Relaxed structures: I-42m Cu2CdGeTe4(001) on F-43m SiC(100)

1 cell of Cu2CdGeTe4(001) on 4 of SiC(100), with [010] along [01-1]; the film is strained by +0.0% and +0.0% in the plane and +0.1% along its normal. The learned potential PET-MAD placed the film on the substrate, for up to three pairs of terminations. DFT then relaxed up to 6 Å on each side of the interface, with the rest of the substrate held and the rest of the film rigid, and the same atoms of each slab alone.

The strained slab of I-42m Cu2CdGeTe4(001) alone (4 Cd, 8 Cu, 4 Ge and 16 Te atoms), relaxed in r2SCAN+rVV10:
32
Lattice="0 6.1523 0 -6.1523 0 0 0 0 34.56" pbc="T T F"
Cu -5.151 0.057 6.606
Te -0.562 1.886 6.659
Te -3.579 4.387 6.659
Cd -2.067 0.058 8.257
Ge -5.144 3.134 8.361
Te -3.686 1.66 9.978
Te -0.45 4.608 9.978
Cu -5.145 0.058 11.309
Cu -2.068 3.135 11.309
Te -0.618 1.509 12.65
Te -3.519 4.76 12.65
Ge -2.068 0.058 14.295
Cd -5.145 3.135 14.295
Te -3.519 1.509 15.94
Te -0.618 4.76 15.94
Cu -5.145 0.058 17.281
Cu -2.068 3.135 17.281
Te -0.443 1.684 18.623
Te -3.694 4.585 18.623
Cd -2.068 0.058 20.268
Ge -5.145 3.135 20.268
Te -3.694 1.684 21.913
Te -0.443 4.585 21.913
Cu -5.145 0.058 23.254
Cu -2.068 3.135 23.254
Te -0.608 1.537 24.588
Te -3.525 4.74 24.586
Ge -2.065 0.061 26.196
Cd -5.135 3.137 26.312
Te -3.653 1.284 27.887
Cu -2.099 3.131 27.927
Te -0.51 4.947 27.885

The interface (36 C, 4 Cd, 8 Cu, 4 Ge, 36 Si and 16 Te atoms), relaxed in r2SCAN+rVV10:
104
Lattice="0 6.1523 0 -6.1523 0 0 0 0 57.6" pbc="T T F"
Si -4.624 1.548 7.212
Si -1.548 4.625 7.212
C -4.614 0.67 8.851
C -4.614 2.413 8.855
C -1.538 3.746 8.851
C -1.538 5.489 8.855
Si -3.078 0.002 9.792
Si 0 0.004 9.792
Si -3.076 3.081 9.792
Si -0.002 3.078 9.792
C -2.994 1.541 10.896
C -0.082 1.541 10.897
C -6.071 4.617 10.896
C -3.158 4.617 10.897
Si -4.615 1.541 11.958
Si -1.538 1.54 12.029
Si -4.615 4.616 12.029
Si -1.539 4.617 11.958
C -4.615 0.017 13.078
C -4.615 3.063 13.078
C -1.538 3.093 13.078
C -1.538 6.139 13.078
Si -3.076 0 14.164
Si 0 0 14.164
Si -3.076 3.076 14.164
Si 0 3.076 14.164
C -3.076 1.538 15.252
C 0 1.538 15.252
C -3.076 4.614 15.252
C 0 4.614 15.252
Si -4.614 1.538 16.339
Si -1.538 1.538 16.339
Si -4.614 4.614 16.339
Si -1.538 4.614 16.339
C -4.614 0 17.427
C -1.538 0 17.427
C -4.614 3.076 17.427
C -1.538 3.076 17.427
Si -3.076 0 18.514
Si 0 0 18.514
Si -3.076 3.076 18.514
Si 0 3.076 18.514
C -3.076 1.538 19.602
C 0 1.538 19.602
C -3.076 4.614 19.602
C 0 4.614 19.602
Si -4.614 1.538 20.689
Si -1.538 1.538 20.689
Si -4.614 4.614 20.689
Si -1.538 4.614 20.689
C -4.619 0.001 21.78
C -1.53 0.004 21.785
C -4.64 3.074 21.773
C -1.513 3.074 21.772
Si -3.076 3.07 22.793
Si -6.147 0.011 22.89
Si -3.078 0.007 22.853
Si -0.001 3.072 22.922
C -3.075 1.594 23.886
C -3.08 4.555 23.864
C -0.005 4.659 24.022
C -6.144 1.502 24.054
Si -4.538 4.635 25.028
Si -1.628 4.603 25.035
Si -1.62 1.542 25.067
Si -4.522 1.583 25.086
C -3.961 0.02 25.956
C -2.235 0 25.984
C -1.51 3.048 26.127
C -4.561 3.135 26.205
Si -6.146 3.297 26.998
Cu -2.993 3.433 27.448
Si -3.127 5.749 27.557
Te -0.715 4.513 29.041
Te -3.529 1.448 29.285
Ge -4.641 5.499 30.728
Cd -1.485 2.425 31.017
Te -5.858 0.949 32.512
Te -3.006 4.287 32.519
Cu -4.456 2.649 33.864
Cu -1.379 5.725 33.864
Te -2.83 1.198 35.206
Te -6.082 4.099 35.206
Ge -1.379 2.649 36.851
Cd -4.456 5.725 36.851
Te -6.082 1.198 38.495
Te -2.83 4.099 38.495
Cu -4.456 2.649 39.837
Cu -1.379 5.725 39.837
Te -3.005 1.023 41.178
Te -5.906 4.275 41.178
Cd -1.379 2.649 42.823
Ge -4.456 5.725 42.823
Te -5.906 1.023 44.468
Te -3.005 4.275 44.468
Cu -4.456 2.649 45.809
Cu -1.379 5.725 45.809
Te -2.836 1.178 47.142
Te -6.072 4.127 47.144
Ge -1.377 2.652 48.751
Cd -4.446 5.727 48.867
Te -5.974 1.385 50.441
Te -2.964 3.874 50.442
Cu -1.41 5.721 50.483
